Relaxed surfaces of ZnMo3Co4Ge4 (I-42m)

Miller indices refer to the conventional cell with roughly a = 5.5 Å, c = 11.1 Å. A slab's termination, or an adsorbate's site, needn't be the most stable one. Unless it was free, the lattice is the bulk crystal's, which may come from another functional.

A (101) slab (24 Co, 24 Ge, 18 Mo and 6 Zn atoms), relaxed in r2SCAN+rVV10:
72
Lattice="5.5672 0 0 0 12.4338 0 0 0 29.5138" pbc="T T F"
Ge 3.218 0.187 7.525
Co 1.332 4.23 8.032
Zn 1.331 6.6 7.96
Co 4.125 10.583 8.041
Ge 5.522 2.344 8.439
Ge 2.788 8.676 8.364
Mo 2.776 2.465 8.587
Mo 0.012 8.786 8.625
Co 4.32 6.899 9.198
Co 1.519 0.679 9.278
Ge 2.856 5.002 9.729
Ge 0.047 11.263 9.741
Mo 0.039 4.931 9.768
Mo 2.813 11.171 9.787
Co 4.252 3.083 10.338
Co 1.464 9.294 10.312
Mo 0.02 1.24 11.026
Mo 2.825 7.463 10.971
Ge 2.815 1.332 11.103
Ge 0.031 7.527 11.062
Co 1.365 5.674 11.582
Co 4.139 11.891 11.615
Ge 0.032 3.726 12.271
Zn 2.809 3.735 12.286
Ge 2.82 9.931 12.273
Zn 0.029 9.956 12.264
Co 1.356 1.783 12.944
Co 4.149 7.989 12.912
Ge 2.82 6.131 13.452
Mo 0.038 6.207 13.508
Ge 0.03 12.345 13.474
Mo 2.811 12.425 13.52
Co 4.276 4.372 14.229
Co 1.491 10.576 14.216
Ge 0.034 8.693 14.744
Mo 2.818 8.69 14.747
Mo 0.034 2.483 14.767
Ge 2.818 2.479 14.77
Co 4.274 0.597 15.298
Co 1.493 6.8 15.285
Mo 2.822 4.966 16.005
Mo 0.027 11.181 15.994
Ge 2.814 11.261 16.04
Ge 0.036 5.042 16.062
Co 1.366 3.183 16.602
Co 4.139 9.39 16.569
Ge 0.037 1.242 17.24
Zn 2.813 1.217 17.249
Zn 0.026 7.438 17.228
Ge 2.815 7.447 17.243
Co 4.149 5.499 17.932
Co 1.356 11.715 17.899
Ge 0.031 9.841 18.411
Ge 2.814 3.646 18.452
Mo 0.042 3.71 18.543
Mo 2.803 9.932 18.488
Co 4.247 1.879 19.202
Co 1.468 8.089 19.176
Mo 0.03 0.002 19.727
Mo 2.822 6.242 19.745
Ge 0.073 6.171 19.785
Ge 2.831 12.343 19.772
Co 4.303 10.494 20.236
Co 1.536 4.274 20.316
Mo 2.795 2.387 20.889
Mo 5.559 8.707 20.927
Ge 0.004 2.496 21.15
Ge 2.738 8.829 21.075
Co 1.342 0.59 21.473
Co 4.116 6.943 21.482
Zn 4.115 4.572 21.554
Ge 0.434 10.985 21.989

A (101) slab (12 Co, 12 Ge, 9 Mo and 3 Zn atoms), relaxed in r2SCAN+rVV10 with the first 15 atoms held:
36
Lattice="5.5672 0 0 -2.7836 6.2169 0 0 0 28.8557" pbc="T T F"
Co 1.323 5.672 11.61
Ge 0 3.724 12.268
Zn 2.784 3.724 12.268
Co 1.323 1.777 12.926
Ge 2.784 6.121 13.468
Mo 0 6.209 13.512
Co -1.323 4.364 14.221
Mo 0 2.478 14.757
Ge 2.784 2.478 14.757
Co 4.244 0.592 15.292
Mo 2.784 4.963 16.001
Ge 0 5.051 16.045
Co 1.323 3.179 16.588
Ge 0 1.232 17.246
Zn 2.784 1.232 17.246
Zn -1.763 4.861 7.418
Ge 3.261 0.152 7.514
Co 1.45 4.322 8.028
Ge 0.029 2.444 8.389
Mo 2.867 2.473 8.506
Co 1.465 0.631 9.175
Mo 0.019 4.948 9.776
Ge 2.804 4.988 9.86
Co -1.323 3.063 10.307
Mo -0.004 1.244 10.988
Ge 2.765 1.312 11.043
Co -1.451 5.496 17.909
Ge 2.772 3.653 18.445
Mo -0.004 3.713 18.523
Co 4.207 1.878 19.191
Mo 0.018 0.018 19.729
Ge 0.032 6.161 19.758
Co 1.483 4.311 20.273
Mo 2.793 2.447 20.881
Ge -0.063 2.561 21.138
Co 1.346 0.625 21.468

A (112) slab (16 Co, 16 Ge, 12 Mo and 4 Zn atoms), relaxed in r2SCAN+rVV10 with the first 24 atoms held:
48
Lattice="6.8116 0 0 0 7.8732 0 0 0 25.881" pbc="T T F"
Ge 6.725 3.937 10.503
Ge 0.074 0 10.616
Ge 3.399 1.968 10.559
Ge 3.399 5.905 10.559
Co 4.636 0 11.316
Co 1.081 2.065 11.33
Co 1.081 5.808 11.33
Co 4.524 3.937 11.475
Zn 2.262 0 12.166
Mo 5.667 1.968 12.166
Mo 2.262 3.937 12.166
Mo 5.667 5.905 12.166
Ge 4.449 0 13.715
Ge 1.124 1.968 13.772
Ge 4.61 3.937 13.829
Ge 1.124 5.905 13.772
Co 5.617 1.871 14.542
Co 2.361 3.937 14.529
Co 5.617 6.002 14.542
Co 2.249 0 14.687
Mo 6.798 0 15.378
Mo 3.392 1.968 15.378
Zn 6.798 3.937 15.378
Mo 3.392 5.905 15.378
Ge 2.225 0 7.472
Ge 5.634 2.032 7.575
Ge 2.357 3.937 7.554
Ge 5.634 5.841 7.575
Co 3.352 1.888 8.145
Co 0.071 3.937 8.149
Co 3.352 5.985 8.145
Co 6.806 0 8.252
Mo 4.536 0 8.914
Mo 1.126 1.969 8.913
Mo 1.126 5.904 8.913
Zn 4.506 3.937 8.988
Ge 2.149 3.937 16.929
Ge 5.666 1.974 17.012
Ge 5.666 5.899 17.012
Ge 2.351 0 17.076
Co 0.129 0 17.746
Co 3.326 2.107 17.744
Co 3.326 5.766 17.744
Co 6.772 3.937 17.905
Zn 4.572 0 18.455
Mo 1.12 1.983 18.522
Mo 4.49 3.937 18.531
Mo 1.12 5.89 18.522

A (110) slab (12 Co, 12 Ge, 9 Mo and 3 Zn atoms), relaxed in r2SCAN+rVV10 with the first 12 atoms held:
36
Lattice="6.8116 0 0 -2.2615 6.4252 0 0 0 24.5184" pbc="T T F"
Co 3.456 2.377 11.227
Mo 3.406 0 11.324
Ge 1.138 1.606 11.324
Mo -1.131 3.213 11.324
Ge 3.413 4.819 11.324
Co -1.081 5.589 11.421
Mo 0 0 13.292
Ge 4.463 1.663 13.292
Co -0.099 2.363 13.292
Zn 2.275 3.213 13.292
Ge 0.087 4.762 13.292
Co 2.288 5.734 13.292
Ge 1.133 1.584 7.306
Ge 3.432 4.83 7.306
Mo -1.074 3.176 7.443
Co -1.006 5.536 7.377
Mo 1.197 6.384 7.443
Co 3.47 2.367 7.522
Zn 6.794 0.012 9.318
Ge 4.612 1.558 9.349
Mo 2.278 3.211 9.315
Co -0.001 2.526 9.35
Ge -0.069 4.873 9.365
Co 2.167 5.587 9.35
Ge 1.148 1.6 15.226
Ge 3.422 4.811 15.226
Co -1.065 5.578 15.218
Mo 3.423 0.023 15.292
Mo 5.665 3.189 15.292
Co 3.418 2.403 15.358
Zn 6.725 0.061 17.073
Co 0.033 2.478 17.114
Co 2.224 5.571 17.114
Mo 2.338 3.168 17.191
Ge 0.082 4.766 17.191
Ge 4.551 1.601 17.343

A (103) slab (32 Co, 32 Ge, 24 Mo and 8 Zn atoms), relaxed in r2SCAN+rVV10:
96
Lattice="5.5672 0 0 0 20.0635 0 0 0 26.9197" pbc="T T F"
Ge 3.205 19.906 7.577
Co 4.08 1.958 7.805
Co 1.267 12.095 7.77
Ge 2.744 3.97 7.985
Zn 1.408 9.706 7.992
Ge 5.472 14.081 7.967
Mo 0.04 3.867 8.159
Mo 2.778 13.947 8.15
Co 4.331 5.755 8.496
Co 1.545 15.843 8.487
Ge 2.817 7.63 8.743
Ge 0.04 17.704 8.825
Mo 2.825 17.745 8.843
Mo 0.031 7.651 8.891
Co 4.329 9.6 9.242
Co 1.515 19.631 9.329
Ge 2.848 11.497 9.437
Ge 0.039 1.43 9.482
Mo 2.808 1.569 9.605
Mo 0.034 11.62 9.577
Co 1.305 3.383 9.991
Co 4.074 13.438 9.971
Zn 2.761 5.339 10.369
Ge 0.009 5.375 10.421
Ge 2.8 15.445 10.414
Zn 5.552 15.401 10.356
Co 1.337 7.404 10.752
Co 4.122 17.445 10.776
Mo 2.83 9.258 11.08
Mo 0.025 19.302 11.146
Ge 0.036 9.317 11.197
Ge 2.816 19.347 11.246
Co 1.497 11.198 11.403
Co 4.282 1.175 11.465
Mo 0.029 3.054 11.937
Ge 2.803 3.068 11.942
Ge 0.017 13.11 11.897
Mo 2.803 13.098 11.907
Co 4.257 4.981 12.4
Co 1.474 15.009 12.387
Ge 2.809 6.892 12.597
Ge 0.025 16.92 12.614
Mo 0.027 6.939 12.687
Mo 2.806 16.978 12.697
Co 4.14 8.786 13.029
Co 1.35 18.819 13.082
Zn 0.043 10.801 13.438
Ge 2.818 10.789 13.428
Ge 0.034 0.769 13.492
Zn 2.827 0.757 13.482
Co 4.133 12.803 13.838
Co 1.356 2.772 13.89
Mo 2.81 4.619 14.232
Mo 0.022 14.644 14.223
Ge 0.026 4.666 14.323
Ge 2.808 14.701 14.306
Co 1.473 6.577 14.519
Co 4.258 16.613 14.533
Ge 0.019 8.491 14.978
Mo 2.813 8.504 14.983
Mo 0.02 18.524 15.013
Ge 2.8 18.511 15.022
Co 4.28 0.361 15.517
Co 1.498 10.383 15.454
Ge 2.82 2.241 15.723
Ge 0.032 12.275 15.674
Mo 0.047 2.3 15.84
Mo 2.808 12.32 15.774
Co 1.339 14.177 16.144
Co 4.121 4.155 16.168
Ge 2.793 6.183 16.498
Ge 0.016 16.176 16.506
Zn 5.545 6.219 16.55
Zn 2.769 16.221 16.564
Co 4.088 8.175 16.929
Co 1.29 18.184 16.949
Mo 0.025 9.989 17.315
Mo 2.818 20.001 17.343
Ge 2.822 10.128 17.437
Ge 0.065 0.061 17.483
Co 4.298 11.99 17.59
Co 1.545 1.958 17.678
Mo 2.815 3.907 18.029
Mo 0.041 13.877 18.076
Ge 2.824 13.917 18.095
Ge 0.034 3.928 18.177
Co 1.547 5.803 18.424
Co 4.329 15.778 18.433
Mo 2.824 7.691 18.761
Mo 5.561 17.675 18.769
Zn 4.191 1.852 18.928
Ge 5.528 7.589 18.935
Ge 2.688 17.54 18.952
Co 1.296 9.6 19.114
Co 4.051 19.527 19.149
Ge 0.421 11.715 19.343

A (102) slab (24 Co, 24 Ge, 18 Mo and 6 Zn atoms), relaxed in r2SCAN+rVV10:
72
Lattice="5.5672 0 0 0 15.7346 0 0 0 24.5916" pbc="T T F"
Ge 5.497 13.682 7.188
Ge 5.52 6.004 7.253
Ge 5.556 9.796 7.306
Mo 2.815 5.936 7.43
Co 1.551 7.888 7.407
Mo 2.827 9.848 7.448
Mo 2.801 13.713 7.438
Ge 0.151 1.939 7.452
Zn 2.74 1.899 7.52
Co 1.319 4.006 7.452
Co 1.447 11.789 7.536
Co 1.341 15.605 7.469
Mo 0.007 3.941 9.298
Ge 2.805 3.859 9.268
Co 4.083 5.827 9.32
Zn 5.525 7.849 9.302
Co 4.079 9.908 9.342
Mo 5.543 11.797 9.314
Co 4.198 13.743 9.251
Mo 0.007 15.68 9.313
Co 4.265 1.938 9.407
Ge 2.77 7.87 9.372
Ge 2.759 11.852 9.441
Ge 2.794 15.697 9.375
Co 1.473 3.927 11.208
Ge 5.555 9.761 11.244
Co 1.326 0.066 11.308
Mo 2.788 1.95 11.309
Mo 2.784 5.878 11.307
Ge 5.562 5.884 11.289
Mo 2.772 9.826 11.333
Co 1.323 11.697 11.34
Ge 5.565 13.745 11.311
Ge 0.005 2.017 11.364
Co 1.442 7.845 11.389
Zn 2.786 13.745 11.355
Zn 0.002 3.924 13.237
Co 4.226 9.825 13.202
Ge 2.789 15.652 13.227
Co 4.11 1.869 13.283
Ge 2.782 3.924 13.281
Co 4.106 5.972 13.251
Mo 5.555 7.844 13.259
Ge 2.772 7.908 13.347
Mo 0 11.791 13.284
Ge 2.778 11.785 13.303
Mo 0.004 15.719 13.283
Co 4.256 13.742 13.384
Ge 0.011 1.972 15.217
Ge 5.542 5.817 15.15
Co 1.295 7.762 15.25
Ge 5.554 9.8 15.22
Co 1.481 15.731 15.184
Mo 2.79 1.989 15.279
Co 1.414 3.926 15.341
Mo 2.759 5.872 15.278
Zn 2.741 9.82 15.289
Co 1.299 11.842 15.272
Mo 2.79 13.728 15.294
Ge 0.022 13.81 15.324
Zn 5.523 0.036 17.071
Co 4.125 2.065 17.122
Co 4.23 5.881 17.056
Mo 0.043 7.822 17.144
Co 4.103 13.663 17.14
Ge 2.934 15.73 17.14
Mo 0.017 3.956 17.153
Co 4.334 9.781 17.184
Mo 0.032 11.733 17.162
Ge 2.772 7.874 17.286
Ge 2.736 11.665 17.338
Ge 2.714 3.987 17.403

A (211) slab (20 Co, 20 Ge, 15 Mo and 5 Zn atoms), relaxed in r2SCAN+rVV10 with the first 21 atoms held:
60
Lattice="6.8116 0 0 -0.0135 10.4108 0 0 0 26.3433" pbc="T T F"
Ge 5.674 2.231 11.136
Mo 2.262 7.437 11.136
Co -0.001 8.076 11.397
Mo 1.131 3.718 11.743
Ge 4.61 8.976 11.765
Co 5.717 4.456 12.149
Zn 0 0 12.351
Ge 3.399 5.205 12.351
Co 4.437 0.786 12.672
Ge 2.188 1.434 12.936
Mo 5.667 6.692 12.958
Co 3.442 7.503 13.184
Mo 4.537 2.974 13.565
Ge 1.124 8.179 13.565
Co 2.274 3.614 13.827
Ge 0.074 4.514 14.194
Mo 3.392 9.667 14.173
Co 1.167 10.404 14.579
Ge 5.674 0.743 14.78
Zn 2.262 5.948 14.78
Co 6.699 6.734 15.101
Co 1.161 2.885 7.349
Ge 5.803 3.786 7.69
Co 6.711 9.73 7.893
Zn 1.349 7.823 7.988
Ge 4.533 0.001 8.161
Mo 1.278 5.148 8.178
Co 5.942 6.087 8.344
Ge 3.52 6.639 8.617
Mo 6.8 1.484 8.705
Co 4.597 2.171 8.997
Ge 2.403 2.966 9.313
Mo 5.67 8.215 9.296
Co 3.416 8.893 9.667
Zn 4.546 4.49 9.916
Ge 1.143 9.689 9.948
Co 2.173 5.233 10.233
Mo 3.393 0.74 10.506
Ge 6.743 5.906 10.52
Co 1.18 1.56 10.775
Mo 1.156 2.263 15.363
Ge 4.445 7.428 15.371
Co 5.734 3.022 15.673
Ge 3.423 3.686 15.998
Mo 0.015 8.841 15.988
Co 4.571 9.611 16.293
Mo 5.642 5.226 16.628
Ge 2.438 0.072 16.738
Co 3.386 5.928 16.934
Mo 6.79 0.766 17.245
Ge 1.108 6.696 17.246
Co 2.115 2.366 17.483
Zn 4.392 1.674 17.663
Mo 3.426 8.063 17.846
Ge 6.731 3.107 18.045
Co 1.197 8.911 17.984
Mo 2.283 4.532 18.335
Ge 5.627 9.314 18.506
Co 6.691 5.297 18.621
Ge 4.417 5.851 19.093

A (213) slab (20 Co, 20 Ge, 15 Mo and 5 Zn atoms), relaxed in r2SCAN+rVV10 with the first 22 atoms held:
60
Lattice="6.8116 0 0 2.275 12.2389 0 0 0 24.9681" pbc="T T F"
Co 3.356 8.779 10.646
Ge 3.399 0.634 10.961
Mo 4.537 6.754 10.961
Co 6.911 10.775 11.175
Ge 6.725 2.549 11.423
Mo 7.942 8.653 11.478
Co 1.081 0.526 11.73
Ge 3.399 4.433 11.995
Zn 4.537 10.552 11.995
Co 4.524 2.293 12.361
Mo 5.667 0.213 12.511
Ge 6.885 6.317 12.566
Co 1.081 4.137 12.713
Mo 2.262 2.112 13.028
Ge 3.399 8.231 13.028
Co 4.636 6.133 13.242
Mo 5.667 4.011 13.545
Ge 6.725 10.146 13.49
Co 7.893 8.123 13.797
Zn 2.262 5.911 14.061
Ge 3.399 12.03 14.061
Co 4.524 9.89 14.428
Ge 4.414 11.741 7.4
Co 5.596 9.763 7.662
Ge 5.588 1.421 8.119
Zn 7.698 8.805 8.094
Co 2.192 11.437 8.264
Mo 3.421 9.487 8.465
Co 3.301 1.137 8.594
Ge 2.341 3.29 8.587
Mo 6.738 11.336 8.88
Ge 5.638 5.125 9.113
Co 6.876 3.124 9.155
Mo 1.08 1.008 9.343
Ge 2.255 7.131 9.326
Co 3.363 5.133 9.692
Zn 4.492 2.918 9.952
Ge 5.675 9.022 9.953
Co 6.823 6.945 10.268
Mo 1.137 4.868 10.391
Ge 2.34 10.958 10.528
Mo 5.68 7.835 14.567
Ge 4.603 1.672 14.666
Co 7.857 11.729 14.819
Ge 1.125 3.594 15.11
Mo 2.28 9.694 15.086
Co 2.382 1.505 15.336
Ge 4.424 5.494 15.538
Mo 5.643 11.592 15.633
Co 5.596 3.518 15.86
Zn 6.857 1.343 16.02
Ge 7.895 7.386 16.177
Co 2.236 5.238 16.485
Mo 3.39 3.198 16.595
Co 5.594 7.051 16.764
Ge 4.648 9.292 16.773
Mo 6.773 5.081 17.085
Ge 7.62 10.767 17.083
Co 2.337 9.049 17.25
Mo 3.419 6.966 17.553

A (111) slab (24 Co, 24 Ge, 18 Mo and 6 Zn atoms), relaxed in r2SCAN+rVV10 with the first 28 atoms held:
72
Lattice="7.8732 0 0 -3.9366 11.7941 0 0 0 25.7453" pbc="T T F"
Ge 3.937 1.213 11.001
Mo -1.968 7.203 11.034
Mo 1.968 7.203 11.034
Ge 0 1.399 11.067
Co 2.065 2.562 11.479
Co 5.808 2.562 11.479
Zn 0 3.926 11.961
Mo 3.937 3.926 11.961
Ge -1.968 9.823 11.961
Ge 1.968 9.823 11.961
Co 3.937 11.219 12.353
Co 0 11.155 12.536
Mo 1.968 0.649 12.889
Mo 5.905 0.649 12.889
Ge 0 6.453 12.856
Ge 3.937 6.639 12.922
Co -1.871 7.803 13.334
Co 1.871 7.803 13.334
Ge 1.968 3.269 13.817
Ge 5.905 3.269 13.817
Mo 0 9.166 13.817
Zn 3.937 9.166 13.817
Co 3.937 4.665 14.208
Co 0 4.601 14.391
Mo 1.968 5.889 14.745
Mo 5.905 5.889 14.745
Ge 3.937 11.694 14.712
Ge 3.937 0.085 14.777
Ge 0 2.733 7.451
Ge 3.937 2.832 7.525
Co 1.897 3.955 7.885
Co 5.976 3.955 7.885
Mo 0 5.35 8.326
Zn 3.937 5.281 8.345
Ge -1.906 11.186 8.499
Ge 1.906 11.186 8.499
Co 3.937 0.749 8.698
Co 0 0.717 8.808
Mo 1.965 1.992 9.128
Mo 5.908 1.992 9.128
Ge 0 7.917 9.112
Ge 3.937 7.855 9.245
Co -2.053 9.105 9.655
Co 2.053 9.105 9.655
Zn 0 10.393 10.127
Mo 3.937 10.473 10.056
Ge 1.964 4.591 10.156
Ge 5.909 4.591 10.156
Co 0 5.947 10.501
Co 3.937 5.941 10.677
Co 1.871 1.227 15.177
Co 6.003 1.227 15.177
Zn 3.937 2.567 15.606
Mo 0 2.585 15.667
Ge -1.976 8.55 15.72
Ge 1.976 8.55 15.72
Co 0 9.959 16.077
Co 3.937 9.863 16.297
Ge 3.937 5.14 16.551
Mo -1.982 11.207 16.582
Mo 1.982 11.207 16.582
Ge 0 5.337 16.661
Co -2.102 6.471 17.026
Co 2.102 6.471 17.026
Zn 0 7.841 17.359
Mo 3.937 7.814 17.479
Ge 1.965 1.887 17.603
Ge 5.908 1.887 17.603
Co 0 3.349 17.827
Co 3.937 3.316 17.933
Mo 1.989 4.486 18.338
Mo 5.885 4.486 18.338
